Cubic Cd3Sb2P4 from first principles

This crystal was derived from Zn3Sb2P4 (P-43m; itself a randomly generated crystal) by replacing Zn by Cd.

We optimised the atoms and lattice with plane-wave PBE, keeping the symmetry. For comparison we relaxed it with the machine-learned potential SevenNet-0.

Computing times, on virtual CPUs of a shared Intel Xeon (Granite Rapids) server
Method | k-points | One run
PBE | 5×5×5 | 53 s on 1 CPU
SevenNet-0 | n/a | under 1 s on 1 CPU
One run is the wall time to compute the 9-atom cell from scratch, at fixed geometry with those k-points, plus any analysis of its bands, orbitals and charges, which differs between methods.

The density of states is a broadened average over interpolated bands, and can be 20% or more from the value at the Fermi level itself. The formation energy's elemental references include orthorhombic P.

data_Cd3Sb2P4
_symmetry_space_group_name_H-M 'P-43m'
_symmetry_Int_Tables_number 215
_cell_length_a 6.246
_cell_length_b 6.246
_cell_length_c 6.246
_cell_angle_alpha 90
_cell_angle_beta 90
_cell_angle_gamma 90
loop_
_atom_site_label
_atom_site_fract_x
_atom_site_fract_y
_atom_site_fract_z
P1 0.2502 0.2502 0.2502
Cd1 0 0 0.5
Sb1 0 0 0
Sb2 0.5 0.5 0.5

Property | Method and value
Formation energy (eV/atom) | PBE gives 0.175, SevenNet-0 gives 0.186
Volume per atom (Å³) | PBE gives 27.08, SevenNet-0 gives 26.97
Bulk modulus (GPa) | PBE gives 50
Density of states within 0.4 eV of E_F (states/eV per atom) | PBE gives 0.22
Shear modulus (GPa) | PBE gives 11

It has no band gap in PBE, and the states at the Fermi level are mainly Sb p and P p.

At 0 K, PBE finds no imaginary vibration at the zone centre, though SevenNet-0 finds it unstable, with imaginary vibration at the zone centre (down to 70i cm⁻¹). In PBE it is unstable against its elements.